Relaxed structures from a DFT study of B substituting for Si at the coincidence interface of C54 TiSi2(001) with Ti-terminated TiN(111)

They can include metastable forms and reference structures, such as a clean host or a free molecule. Learned potentials proposed many of the starting structures, and made any amorphous part.

A slab (N57Si84Ti118, net moment 10.7 μB), relaxed in r2SCAN with the first 59 atoms held:
259
Lattice="11.873 4.1324 0 2.3153 12.3972 0 0 0 33.44" pbc="T T F"
N 5.993 2.881 12.629
N 10.833 10.036 12.637
N 9.554 12.662 12.638
N 11.152 15.067 12.637
N 1.489 0.721 12.671
N 3.136 3.07 12.661
N 10.489 5.062 12.72
N 7.623 5.269 12.656
N 4.684 5.479 12.679
N 1.853 5.725 12.714
N 12.097 7.457 12.729
N 9.222 7.666 12.7
N 6.315 7.886 12.724
N 3.45 8.088 12.681
N 7.937 10.29 12.687
N 5.061 10.464 12.736
N 2.166 10.709 12.698
N 12.441 12.46 12.67
N 6.671 12.865 12.661
Ti 6.109 4.567 13.722
Ti 10.93 11.698 13.731
Ti 4.564 2.109 13.843
Ti 7.717 6.919 13.849
Ti 9.324 9.356 13.83
Ti 5.141 12.143 13.834
Ti 1.655 2.391 13.873
Ti 8.968 4.285 13.901
Ti 3.227 4.673 13.916
Ti 4.81 7.104 13.888
Ti 1.941 7.447 13.91
Ti 12.232 9.164 13.885
Ti 3.497 9.743 13.884
Ti 8.077 11.992 13.892
Ti 2.341 12.381 13.874
Ti 12.467 14.15 13.855
Ti 9.672 14.332 13.866
Ti 10.572 6.721 13.986
Ti 6.492 9.552 13.988
Si 6.182 6.657 16.047
Si 10.833 9.557 16.049
Si 13.532 13.508 16.039
Si 8.488 13.602 16.032
Si 1.203 1.204 16.094
Si 3.486 2.709 16.054
Si 8.522 5.519 16.061
Si 8.543 10.79 16.062
Si 3.856 11.013 16.078
Si 10.798 15.091 16.07
Ti 6.071 3.892 16.218
Si 3.765 5.577 16.19
Si 1.316 6.602 16.196
Ti 10.915 12.4 16.217
Ti 1.279 3.96 16.28
Ti 10.782 3.991 16.3
Ti 3.899 8.213 16.301
Ti 8.494 8.15 16.286
Ti 6.212 12.269 16.264
Si 6.184 9.599 16.443
Si 10.831 6.714 16.457
Ti 4.488 2.155 6.504
Ti 1.608 2.373 6.511
Ti 8.991 4.333 6.507
Ti 6.106 4.551 6.503
Ti 3.222 4.767 6.507
Ti 10.603 6.722 6.513
Ti 7.722 6.941 6.51
Ti 4.84 7.161 6.512
Ti 1.958 7.377 6.51
Ti 12.215 9.114 6.511
Ti 9.335 9.328 6.511
Ti 6.455 9.549 6.514
Ti 3.575 9.77 6.515
Ti 10.95 11.723 6.502
Ti 8.069 11.939 6.505
Ti 5.189 12.158 6.512
Ti 2.312 12.38 6.511
Ti 12.569 14.12 6.505
Ti 9.687 14.336 6.499
N 2.988 1.429 7.669
N 7.487 3.607 7.662
N 4.602 3.824 7.663
N 1.723 4.041 7.671
N 11.983 5.781 7.675
N 9.105 5.998 7.674
N 6.219 6.217 7.67
N 3.337 6.436 7.67
N 10.717 8.386 7.674
N 7.835 8.604 7.674
N 4.955 8.823 7.676
N 2.077 9.044 7.673
N 12.332 10.782 7.669
N 9.449 10.995 7.667
N 6.569 11.213 7.671
N 3.691 11.435 7.677
N 11.066 13.393 7.661
N 8.183 13.608 7.662
N 12.685 15.787 7.67
Ti 1.488 0.704 8.904
Ti 5.984 2.88 8.884
Ti 3.102 3.097 8.897
Ti 10.485 5.057 8.91
Ti 7.602 5.276 8.893
Ti 4.717 5.49 8.892
Ti 1.841 5.707 8.904
Ti 12.099 7.447 8.909
Ti 9.216 7.665 8.908
Ti 6.334 7.882 8.91
Ti 3.455 8.1 8.91
Ti 10.832 10.054 8.895
Ti 7.947 10.27 8.903
Ti 5.069 10.488 8.909
Ti 2.19 10.711 8.903
Ti 12.447 12.45 8.89
Ti 9.564 12.664 8.885
Ti 6.682 12.879 8.895
Ti 11.183 15.062 8.893
N 4.486 2.15 10.164
N 1.604 2.374 10.188
N 8.989 4.336 10.173
N 6.1 4.553 10.16
N 3.214 4.766 10.177
N 10.604 6.72 10.19
N 7.723 6.94 10.186
N 4.831 7.161 10.185
N 1.955 7.378 10.178
N 12.216 9.111 10.184
N 9.33 9.321 10.183
N 6.448 9.542 10.194
N 3.571 9.765 10.191
N 10.947 11.72 10.165
N 8.058 11.936 10.171
N 5.184 12.152 10.183
N 12.565 14.125 10.172
N 9.678 14.332 10.156
N 14.18 16.515 10.19
Ti 7.493 3.609 11.426
Ti 4.593 3.826 11.432
Ti 6.208 6.224 11.443
Ti 12.337 10.777 11.444
Ti 9.438 10.984 11.431
Ti 11.062 13.397 11.428
Ti 8.186 13.605 11.437
Ti 2.983 1.427 11.451
Ti 1.724 4.044 11.482
Ti 11.985 5.788 11.489
Ti 9.107 5.996 11.475
Ti 3.337 6.426 11.472
Ti 10.722 8.378 11.473
Ti 7.82 8.6 11.484
Ti 4.952 8.829 11.498
Ti 2.057 9.044 11.457
Ti 6.563 11.204 11.478
Ti 3.681 11.436 11.461
Ti 12.684 15.79 11.473
Ti 4.931 1.94 18.237
Ti 12.07 14.345 18.237
Si 7.369 3.344 18.294
Si 2.59 3.351 18.339
Si 4.871 4.685 18.309
Ti 7.311 6.073 18.32
Si 2.542 8.797 18.338
Ti 9.693 10.209 18.312
Si 2.58 11.59 18.326
Si 12.118 11.603 18.306
Si 4.856 12.963 18.308
Si 9.622 12.951 18.288
Si 9.637 4.721 18.384
Ti 2.557 6.073 18.389
Ti 12.09 6.053 18.427
Si 4.993 7.457 18.404
Si 9.683 7.468 18.428
Si 7.315 8.812 18.421
Si 12.008 8.812 18.392
Ti 4.904 10.23 18.41
Si 7.357 11.56 18.36
Si 4.995 3.318 20.443
Si 9.721 11.626 20.449
Si 7.243 12.961 20.447
Si 12.006 12.967 20.436
Ti 9.652 14.344 20.445
Si 0.164 0.521 20.523
Ti 2.573 1.944 20.486
Si 2.534 4.678 20.499
Si 7.272 4.662 20.472
Ti 4.94 6.047 20.496
Ti 9.693 6.063 20.528
Si 7.336 7.445 20.507
Si 2.59 7.471 20.491
Si 12.093 7.475 20.514
Si 4.907 8.807 20.503
Si 9.661 8.838 20.502
Ti 2.546 10.208 20.483
Ti 7.304 10.22 20.514
Ti 12.067 10.228 20.484
Si 4.959 11.633 20.507
Si 12.069 15.72 20.457
Si 1.353 2.625 22.627
Si 6.114 2.622 22.607
Ti 3.767 3.998 22.605
Ti 8.524 4.008 22.602
Si 1.403 5.388 22.627
Si 6.17 5.383 22.634
Si 10.937 5.392 22.65
Si 8.464 6.744 22.613
Si 3.712 6.751 22.589
Ti 6.119 8.137 22.628
Ti 10.865 8.136 22.626
Si 3.766 9.534 22.596
Si 8.52 9.523 22.609
Si 6.069 10.893 22.634
Si 10.826 10.892 22.576
Ti 3.727 12.279 22.636
Ti 8.483 12.282 22.59
Ti 13.228 12.282 22.602
Si 6.139 13.657 22.601
Si 10.888 13.677 22.559
Si 13.191 15.03 22.629
Si 3.758 2.615 24.733
Si 3.727 5.415 24.721
Si 8.492 5.405 24.735
Ti 3.74 8.137 24.716
Ti 8.479 8.131 24.737
Si 10.873 9.565 24.728
Si 3.757 10.857 24.739
Si 8.472 10.868 24.725
Ti 10.877 12.288 24.699
Si 8.548 13.644 24.739
Si 10.865 14.999 24.716
Si 1.417 1.272 24.759
Ti 1.366 4.003 24.812
Ti 6.134 3.998 24.827
Ti 10.91 4.013 24.84
Si 1.307 6.761 24.751
Si 6.052 6.761 24.769
Si 10.815 6.77 24.775
Si 6.174 9.532 24.771
Ti 6.117 12.287 24.796
Si 13.304 13.65 24.753
Ti 5.03 1.946 26.83
Si 11.875 8.862 26.848
Si 7.461 11.586 26.842
Si 2.756 3.241 26.884
Si 7.536 3.191 26.861
Si 4.749 4.825 26.863
Si 9.508 4.815 26.878
Ti 2.476 6.057 26.872
Ti 7.231 6.051 26.87
Ti 12.038 6.081 26.853
Si 4.857 7.52 26.93
Si 9.656 7.485 26.929
Si 2.609 8.755 26.921
Si 7.307 8.76 26.904
Ti 4.996 10.218 26.9
Ti 9.665 10.21 26.904
Si 2.739 11.468 26.87
Si 12.013 11.657 26.894
Si 9.73 12.92 26.907
Si 4.767 13.029 26.901
Ti 12.126 14.357 26.86
